Relaxed structures: PbI2 on WSTe

In the stack, the two sheets are strained by up to about 3% to share a cell.

The stack (I8Pb4S7Te7W7), relaxed in r2SCAN+rVV10:
33
Lattice="8.9972 0 0 -4.4986 7.7918 0 0 0 24.9959" pbc="T T F"
S 3.857 0.744 7.019
S 0.645 1.856 7.02
S 6.425 2.969 7.019
S 3.212 4.08 7.021
S 0.001 5.193 7.014
S -3.215 6.306 7.018
S 2.569 7.421 7.02
W -0.001 0.001 8.478
W 5.786 1.113 8.479
W 2.57 2.226 8.482
W -0.644 3.336 8.473
W 5.139 4.454 8.479
W 1.931 5.565 8.474
W -1.285 6.681 8.469
Te -0.004 5.193 10.334
Te -3.207 6.313 10.349
Te 3.862 0.738 10.352
Te 0.638 1.857 10.356
Te 6.425 2.974 10.354
Te 3.21 4.08 10.359
Te 2.571 7.416 10.355
I 2.556 1.472 14.189
I 7.059 1.468 14.188
I 0.316 5.368 14.209
I 4.805 5.359 14.19
Pb 0.309 0.171 16.116
Pb 4.809 0.171 16.118
Pb -1.941 4.064 16.119
Pb 2.561 4.066 16.118
I 0.309 2.766 18.026
I 4.81 2.768 18.027
I -1.939 6.664 18.025
I 2.56 6.664 18.026
